Relaxed structures from a DFT study of the As vacancy at the Ga core of the 30° Shockley partial in GaAs (F-43m)

They can include metastable forms and reference structures, such as a clean host or a free molecule. Learned potentials proposed many of the starting structures, and made any amorphous part.

The defect in the dipole's cell (As287Ga288, charge +2, net moment 1 μB), relaxed in r2SCAN:
575
Lattice="21.4436 -19.6645 0.9696 20.3312 19.6645 -0.8532 0 0 16.0337" pbc="T T T"
As 12.495 9.402 -0.351
Ga 28.727 10.233 -0.286
As 17.198 6.136 -0.178
Ga 26.457 6.954 -0.209
As 19.488 9.4 -0.163
As 26.429 9.401 -0.211
Ga 14.829 10.213 -0.229
Ga 21.804 10.214 -0.159
As 14.851 12.678 -0.206
Ga 24.114 13.483 -0.153
As 21.926 2.858 -0.063
Ga 17.265 3.686 -0.111
Ga 24.224 3.683 -0.094
As 24.157 6.132 -0.15
Ga 19.517 6.947 -0.148
As 21.803 12.668 -0.126
Ga 17.184 13.492 -0.133
As 24.134 15.936 -0.08
As 17.237 15.95 -0.052
Ga 19.572 16.781 -0.025
As 12.976 -0.453 0.147
As 19.763 -0.406 0.081
As 26.93 -0.356 0.102
Ga 15.224 0.416 0.061
Ga 22.07 0.409 0.068
As 17.58 -3.674 0.219
Ga 19.885 -2.857 0.19
Ga 26.911 -2.812 0.242
Ga 12.994 -2.913 0.29
As 29.29 -6.946 0.413
As 31.637 -3.549 0.412
Ga 10.734 -6.296 0.469
Ga 31.608 -6.087 0.521
As 10.762 -3.888 0.477
As 8.396 -7 0.595
Ga 6.098 -2.897 0.717
Ga 33.999 -2.786 0.84
As 6.13 -0.424 0.857
Ga 3.889 0.443 0.962
As 41.174 -0.419 1.099
As 33.885 -0.334 1.176
Ga 38.877 0.416 1.156
As 4.213 2.884 1.202
Ga 6.578 3.681 1.269
Ga 31.417 0.512 1.425
As 6.633 6.139 1.374
Ga 34.463 3.729 1.46
As 34.504 6.177 1.514
Ga 8.98 6.915 1.565
Ga 11.327 10.232 1.628
As 11.429 2.808 1.687
As 32.159 2.898 1.658
As 13.691 6.128 1.728
Ga 29.917 7.009 1.675
As 29.898 9.445 1.697
As 9.58 -0.617 1.764
Ga 13.746 3.672 1.804
Ga 27.674 3.703 1.817
As 27.63 6.152 1.787
Ga 16.018 6.946 1.81
As 16 9.404 1.788
As 22.962 9.397 1.841
Ga 18.325 10.216 1.838
Ga 25.27 10.211 1.802
As 25.263 12.66 1.832
As 18.441 2.861 1.916
As 25.395 2.86 1.912
Ga 20.751 3.679 1.924
As 20.682 6.13 1.864
Ga 22.992 6.946 1.852
As 18.337 12.673 1.87
Ga 20.658 13.491 1.889
Ga 25.61 0.413 2.035
As 20.703 15.947 1.968
Ga 23.021 16.778 1.952
As 16.295 -0.41 2.12
As 23.293 -0.407 2.067
Ga 11.768 0.395 2.08
Ga 18.595 0.414 2.077
As 18.717 -16.786 2.197
Ga 21.036 -15.952 2.17
As 21.102 -13.496 2.248
As 21.069 -3.675 2.201
Ga 16.421 -2.862 2.222
Ga 23.381 -2.857 2.208
Ga 16.487 -12.674 2.3
Ga 23.426 -12.679 2.262
As 16.5 -10.221 2.33
As 23.454 -10.219 2.294
Ga 18.813 -9.402 2.29
Ga 25.782 -9.413 2.343
As 18.8 -6.947 2.277
As 25.779 -6.944 2.322
Ga 21.113 -6.13 2.265
As 14.127 -3.697 2.309
As 28.067 -3.656 2.321
Ga 28.114 -6.158 2.402
Ga 14.165 -6.149 2.352
Ga 9.557 -3.005 2.407
As 30.447 -10.27 2.496
Ga 11.882 -9.426 2.462
As 11.868 -6.987 2.494
Ga 30.446 -3.187 2.464
As 32.79 -6.947 2.552
Ga 7.234 -6.193 2.612
As 7.25 -3.75 2.667
Ga 7.486 0.414 2.744
Ga 35.13 -6.151 2.753
As 35.175 -3.682 2.822
Ga 37.525 -2.871 2.922
As 2.811 -0.422 2.97
Ga 0.525 0.423 3.023
As 37.613 -0.403 3.101
Ga 35.302 0.464 3.116
As 7.793 2.825 3.262
As 35.586 2.9 3.436
Ga 33.385 6.995 3.544
Ga 10.17 3.579 3.614
Ga 31.046 3.811 3.63
As 10.163 6.065 3.602
As 31.068 6.231 3.673
Ga 12.493 6.92 3.707
As 12.495 9.398 3.66
Ga 28.736 10.238 3.715
As 28.834 2.845 3.81
As 17.192 6.128 3.83
Ga 26.462 6.959 3.794
As 19.489 9.399 3.844
As 26.434 9.407 3.795
Ga 14.825 10.218 3.778
Ga 21.806 10.216 3.849
As 14.842 12.687 3.8
Ga 29.149 0.381 3.907
As 14.933 2.855 3.851
As 21.927 2.859 3.937
Ga 17.258 3.674 3.9
Ga 24.222 3.683 3.903
As 24.162 6.133 3.853
Ga 19.512 6.944 3.86
As 21.814 12.672 3.88
Ga 17.176 13.496 3.872
Ga 24.129 13.493 3.853
As 24.176 15.951 3.925
Ga 22.092 0.41 4.047
As 17.222 15.957 3.953
Ga 19.553 16.783 3.981
As 19.795 -0.411 4.07
As 26.803 -0.41 4.052
Ga 15.068 0.412 4.093
As 22.174 -16.782 4.165
Ga 24.506 -15.954 4.181
Ga 17.576 -15.949 4.212
As 17.592 -3.684 4.222
As 24.557 -3.68 4.238
Ga 19.894 -2.862 4.192
As 12.742 -0.432 4.202
As 17.63 -13.494 4.289
As 24.577 -13.499 4.269
Ga 19.947 -12.675 4.259
Ga 26.911 -12.696 4.337
As 19.968 -10.219 4.292
Ga 15.354 -9.406 4.346
Ga 22.286 -9.404 4.295
As 15.335 -6.959 4.339
As 22.278 -6.947 4.279
Ga 17.64 -6.136 4.282
Ga 24.599 -6.138 4.313
Ga 12.947 -2.88 4.302
Ga 26.871 -2.856 4.305
As 13.052 -10.237 4.43
As 26.944 -10.234 4.362
As 29.292 -6.962 4.439
Ga 29.279 -9.44 4.476
Ga 10.675 -6.132 4.485
As 10.641 -3.654 4.5
As 31.684 -3.672 4.529
As 8.386 -6.982 4.602
Ga 31.634 -6.174 4.553
Ga 6.166 -2.899 4.72
Ga 34.049 -2.876 4.848
As 6.403 -0.435 4.815
Ga 4.074 0.417 4.932
As 41.089 -0.415 5.097
Ga 38.789 0.428 5.145
As 34.268 -0.416 5.181
As 4.241 2.873 5.199
Ga 6.592 3.671 5.262
As 6.642 6.132 5.371
Ga 34.523 3.781 5.482
As 34.528 6.213 5.539
Ga 32.202 0.668 5.649
Ga 8.984 6.913 5.568
Ga 11.331 10.218 5.647
As 11.388 2.784 5.719
As 32.201 3.051 5.659
As 13.679 6.11 5.743
Ga 29.904 7.008 5.693
As 29.894 9.443 5.702
Ga 13.727 3.647 5.822
Ga 27.66 3.676 5.83
As 27.624 6.133 5.783
Ga 16.01 6.936 5.818
As 15.996 9.397 5.792
As 22.96 9.393 5.849
Ga 18.323 10.213 5.843
Ga 25.268 10.206 5.809
As 25.257 12.654 5.846
As 18.446 2.86 5.921
As 25.377 2.855 5.914
Ga 20.754 3.677 5.929
As 20.684 6.128 5.87
Ga 22.993 6.942 5.857
As 18.337 12.672 5.871
Ga 20.658 13.493 5.89
Ga 23.025 16.785 5.943
Ga 18.611 0.412 6.046
Ga 25.546 0.41 6.034
As 20.707 15.95 5.962
As 16.318 -0.417 6.066
As 23.246 -0.419 6.067
As 30.143 -0.44 6.087
As 18.696 -16.782 6.203
Ga 21.022 -15.953 6.176
As 21.054 -3.681 6.213
Ga 16.421 -2.868 6.214
Ga 23.363 -2.868 6.219
As 21.092 -13.498 6.256
Ga 16.507 -12.655 6.314
Ga 23.415 -12.68 6.271
As 16.505 -10.208 6.345
As 23.446 -10.223 6.303
Ga 18.816 -9.397 6.302
As 25.771 -6.959 6.332
As 18.795 -6.946 6.29
Ga 14.168 -6.156 6.344
Ga 21.107 -6.134 6.277
As 14.128 -3.704 6.286
As 28.069 -3.688 6.334
Ga 11.633 0.384 6.277
Ga 11.88 -9.436 6.434
Ga 25.772 -9.42 6.355
As 11.87 -6.996 6.433
Ga 28.097 -6.154 6.417
Ga 30.398 -2.881 6.438
As 30.449 -10.275 6.506
As 32.802 -6.97 6.592
Ga 7.228 -6.206 6.631
Ga 9.525 -3.003 6.625
As 7.225 -3.767 6.713
Ga 35.135 -6.156 6.777
As 35.175 -3.688 6.877
Ga 37.528 -2.88 6.944
As 2.838 -0.411 6.901
Ga 7.345 0.434 6.945
Ga 0.543 0.426 6.966
As 37.668 -0.415 7.163
As 9.516 -0.61 7.256
Ga 35.391 0.467 7.289
As 7.755 2.852 7.291
As 35.594 2.916 7.47
Ga 10.148 3.596 7.637
As 10.154 6.075 7.615
Ga 33.374 7.018 7.567
Ga 31.046 3.794 7.716
As 31.061 6.226 7.681
Ga 12.49 6.919 7.721
As 12.498 9.392 7.677
Ga 28.726 10.228 7.722
As 28.8 2.893 7.846
As 17.198 6.135 7.838
Ga 26.458 6.941 7.801
As 26.429 9.391 7.798
Ga 14.83 10.21 7.787
As 14.855 12.675 7.812
As 14.955 2.853 7.86
As 21.92 2.854 7.947
Ga 17.268 3.684 7.905
Ga 24.218 3.675 7.923
As 24.156 6.125 7.861
Ga 19.517 6.946 7.868
As 19.487 9.4 7.852
Ga 21.803 10.214 7.857
As 21.801 12.669 7.889
Ga 17.187 13.489 7.88
Ga 24.111 13.485 7.861
As 24.13 15.938 7.935
Ga 28.907 0.457 8.021
As 17.245 15.946 7.961
Ga 19.576 16.782 7.987
As 19.753 -0.411 8.084
As 26.656 -0.425 8.073
Ga 15.229 0.415 8.079
Ga 22.057 0.405 8.061
As 22.177 -16.782 8.161
Ga 24.512 -15.958 8.178
Ga 17.58 -15.944 8.232
As 17.573 -3.679 8.233
As 24.538 -3.691 8.245
Ga 19.877 -2.862 8.203
As 12.979 -0.454 8.165
As 17.636 -13.491 8.304
As 24.58 -13.503 8.268
Ga 19.95 -12.676 8.272
Ga 26.916 -12.705 8.339
As 19.968 -10.222 8.302
Ga 22.284 -9.409 8.305
As 22.272 -6.955 8.288
Ga 17.628 -6.131 8.293
Ga 24.589 -6.147 8.319
Ga 12.996 -2.914 8.307
Ga 26.851 -2.874 8.293
As 13.031 -10.203 8.443
As 26.947 -10.24 8.368
Ga 15.344 -9.398 8.358
As 29.292 -6.957 8.444
As 15.32 -6.949 8.352
Ga 29.28 -9.434 8.484
Ga 10.734 -6.298 8.484
As 10.762 -3.89 8.493
As 31.657 -3.625 8.481
As 8.396 -7.003 8.607
Ga 31.621 -6.11 8.55
Ga 6.095 -2.897 8.733
Ga 34.01 -2.806 8.879
As 6.124 -0.423 8.87
Ga 3.88 0.443 8.974
As 41.195 -0.418 9.096
As 34.147 -0.356 9.25
Ga 38.91 0.425 9.151
As 4.209 2.884 9.218
Ga 6.575 3.681 9.286
As 6.631 6.139 9.392
Ga 34.487 3.774 9.513
As 34.529 6.209 9.546
Ga 8.978 6.916 9.583
As 11.43 2.808 9.705
As 32.187 3.024 9.687
Ga 29.9 7.025 9.698
As 29.893 9.457 9.71
Ga 11.326 10.234 9.652
As 9.579 -0.617 9.781
Ga 13.748 3.671 9.823
As 13.691 6.128 9.751
As 27.619 6.154 9.804
Ga 16.019 6.945 9.828
As 16 9.404 9.806
Ga 25.27 10.21 9.812
As 25.262 12.66 9.844
As 18.444 2.86 9.934
As 25.379 2.863 9.935
Ga 20.753 3.674 9.944
Ga 27.662 3.706 9.87
As 20.684 6.127 9.88
Ga 22.994 6.942 9.869
As 22.962 9.394 9.855
Ga 18.325 10.216 9.856
As 18.336 12.674 9.889
Ga 20.656 13.493 9.906
As 30.058 -0.413 9.995
As 20.7 15.949 9.987
Ga 23.018 16.778 9.97
As 16.305 -0.41 10.139
As 23.214 -0.421 10.088
Ga 11.768 0.394 10.097
Ga 18.61 0.413 10.099
Ga 25.494 0.414 10.066
As 18.719 -16.781 10.212
Ga 21.036 -15.953 10.184
As 21.048 -3.683 10.219
Ga 16.424 -2.862 10.241
Ga 23.356 -2.871 10.227
As 21.102 -13.499 10.265
Ga 16.503 -12.654 10.324
Ga 23.424 -12.685 10.279
As 16.506 -10.208 10.349
As 23.447 -10.229 10.311
Ga 18.816 -9.398 10.309
As 25.766 -6.963 10.337
As 18.794 -6.947 10.295
Ga 21.105 -6.135 10.283
As 14.129 -3.696 10.327
As 28.051 -3.69 10.328
Ga 25.772 -9.422 10.359
Ga 14.165 -6.148 10.37
Ga 28.088 -6.15 10.415
Ga 9.557 -3.005 10.423
Ga 30.363 -2.833 10.381
Ga 32.175 0.684 10.364
As 30.447 -10.271 10.515
Ga 11.881 -9.424 10.482
As 11.868 -6.985 10.511
As 32.796 -6.953 10.581
Ga 7.234 -6.194 10.626
As 7.249 -3.751 10.682
Ga 35.135 -6.157 10.774
Ga 7.481 0.413 10.761
As 35.19 -3.696 10.854
Ga 37.545 -2.887 10.945
As 2.809 -0.421 10.986
Ga 0.522 0.425 11.043
As 37.779 -0.433 11.139
Ga 35.511 0.389 11.213
As 7.792 2.825 11.279
As 35.61 2.87 11.46
Ga 10.169 3.58 11.631
As 10.162 6.066 11.62
Ga 33.383 7.01 11.572
Ga 31.087 3.87 11.711
As 31.054 6.28 11.693
Ga 12.491 6.925 11.729
As 12.493 9.404 11.684
Ga 28.736 10.245 11.733
As 28.844 2.886 11.846
As 17.194 6.128 11.848
Ga 26.457 6.974 11.811
As 26.432 9.419 11.809
Ga 14.825 10.218 11.798
As 14.842 12.684 11.825
As 14.936 2.855 11.87
Ga 17.261 3.674 11.919
Ga 24.221 3.681 11.935
As 24.161 6.134 11.874
Ga 19.515 6.943 11.878
As 19.49 9.398 11.861
Ga 21.808 10.216 11.865
As 21.814 12.672 11.897
Ga 17.176 13.491 11.897
Ga 24.129 13.492 11.869
As 24.175 15.95 11.942
Ga 28.902 0.417 11.984
As 21.927 2.858 11.963
As 17.224 15.948 11.985
Ga 19.554 16.779 12.006
As 19.801 -0.41 12.107
As 26.642 -0.419 12.098
Ga 15.075 0.412 12.111
Ga 22.1 0.412 12.103
As 22.171 -16.78 12.184
Ga 17.574 -15.951 12.236
Ga 24.505 -15.954 12.199
As 17.594 -3.681 12.243
Ga 19.896 -2.861 12.218
As 12.746 -0.431 12.218
As 17.64 -13.495 12.308
As 24.578 -13.499 12.287
Ga 19.952 -12.676 12.278
As 19.968 -10.22 12.31
Ga 22.284 -9.408 12.311
As 22.27 -6.953 12.296
Ga 17.643 -6.132 12.302
Ga 24.587 -6.145 12.323
As 24.535 -3.691 12.254
Ga 12.949 -2.878 12.319
Ga 26.844 -2.865 12.284
Ga 26.911 -12.692 12.355
As 26.947 -10.229 12.377
Ga 15.358 -9.398 12.366
As 15.338 -6.952 12.359
As 29.297 -6.945 12.441
As 31.66 -3.595 12.444
As 13.056 -10.224 12.451
Ga 29.281 -9.422 12.489
Ga 10.675 -6.128 12.502
Ga 31.621 -6.081 12.536
As 10.642 -3.651 12.516
As 8.386 -6.976 12.618
Ga 6.165 -2.9 12.736
As 6.399 -0.436 12.833
Ga 32.273 0.669 12.846
Ga 34.039 -2.849 12.857
Ga 4.069 0.418 12.953
As 41.122 -0.42 13.141
As 34.381 -0.434 13.228
Ga 38.833 0.422 13.21
As 4.239 2.874 13.218
Ga 6.591 3.673 13.279
As 6.643 6.135 13.388
Ga 34.502 3.767 13.485
As 34.54 6.206 13.55
Ga 8.984 6.92 13.584
As 11.388 2.785 13.735
As 32.223 2.988 13.658
Ga 29.903 7.035 13.715
As 29.894 9.465 13.726
Ga 11.322 10.25 13.661
Ga 13.727 3.647 13.839
Ga 27.662 3.73 13.812
As 13.68 6.111 13.759
As 27.619 6.174 13.805
Ga 16.011 6.936 13.835
As 15.997 9.397 13.811
Ga 25.268 10.209 13.828
As 30.275 -0.349 13.914
As 18.448 2.861 13.942
As 25.393 2.868 13.946
As 20.685 6.129 13.89
Ga 22.994 6.945 13.878
As 22.961 9.395 13.866
Ga 18.324 10.212 13.863
As 18.338 12.67 13.894
As 25.257 12.656 13.863
Ga 20.66 13.491 13.91
Ga 20.755 3.679 13.954
As 20.708 15.947 13.986
Ga 23.026 16.783 13.964
As 16.321 -0.415 14.089
As 23.283 -0.404 14.138
Ga 18.614 0.414 14.076
Ga 25.596 0.424 14.135
As 18.703 -16.783 14.227
Ga 21.024 -15.952 14.199
As 21.067 -3.673 14.238
Ga 16.424 -2.866 14.235
Ga 23.379 -2.856 14.246
As 21.096 -13.497 14.276
Ga 16.509 -12.652 14.327
Ga 23.418 -12.676 14.29
As 23.45 -10.219 14.32
Ga 18.821 -9.393 14.32
As 18.802 -6.94 14.31
As 25.777 -6.949 14.342
Ga 21.114 -6.127 14.296
As 14.13 -3.7 14.305
As 28.074 -3.668 14.314
Ga 30.372 -2.778 14.331
Ga 11.633 0.384 14.293
As 16.512 -10.205 14.362
Ga 25.775 -9.411 14.369
Ga 14.17 -6.15 14.363
Ga 28.101 -6.134 14.411
As 30.449 -10.265 14.519
Ga 11.882 -9.424 14.452
As 11.872 -6.987 14.451
As 32.786 -6.926 14.583
Ga 9.525 -3.003 14.642
Ga 7.229 -6.205 14.65
As 7.225 -3.767 14.73
Ga 35.128 -6.148 14.796
As 35.164 -3.687 14.886
As 2.844 -0.414 14.931
Ga 37.517 -2.876 14.967
Ga 0.55 0.424 15.008
Ga 7.344 0.434 14.961
As 37.653 -0.416 15.213
As 9.516 -0.61 15.271
Ga 35.344 0.432 15.31
As 7.755 2.852 15.306
As 35.589 2.887 15.472
As 10.154 6.077 15.629
Ga 33.385 7.032 15.566
Ga 10.148 3.597 15.652
Ga 31.099 3.811 15.699
As 31.084 6.239 15.686
Ga 12.488 6.925 15.733
As 28.828 2.966 15.82
Ga 29.266 0.568 15.943
As 14.954 2.853 15.876
As 22.181 -16.782 16.185
Ga 24.514 -15.956 16.198
Ga 17.572 -15.953 16.253
As 17.634 -13.497 16.319
As 24.582 -13.5 16.287
Ga 19.95 -12.674 16.289
As 19.975 -10.216 16.319
Ga 22.293 -9.397 16.321
As 22.292 -6.937 16.306
Ga 17.633 -6.127 16.311
Ga 24.614 -6.119 16.33
As 24.59 -3.655 16.266
Ga 26.918 -12.701 16.357
As 26.949 -10.234 16.383
Ga 15.349 -9.392 16.373
As 15.325 -6.944 16.369
As 13.039 -10.193 16.457
Ga 29.282 -9.43 16.498
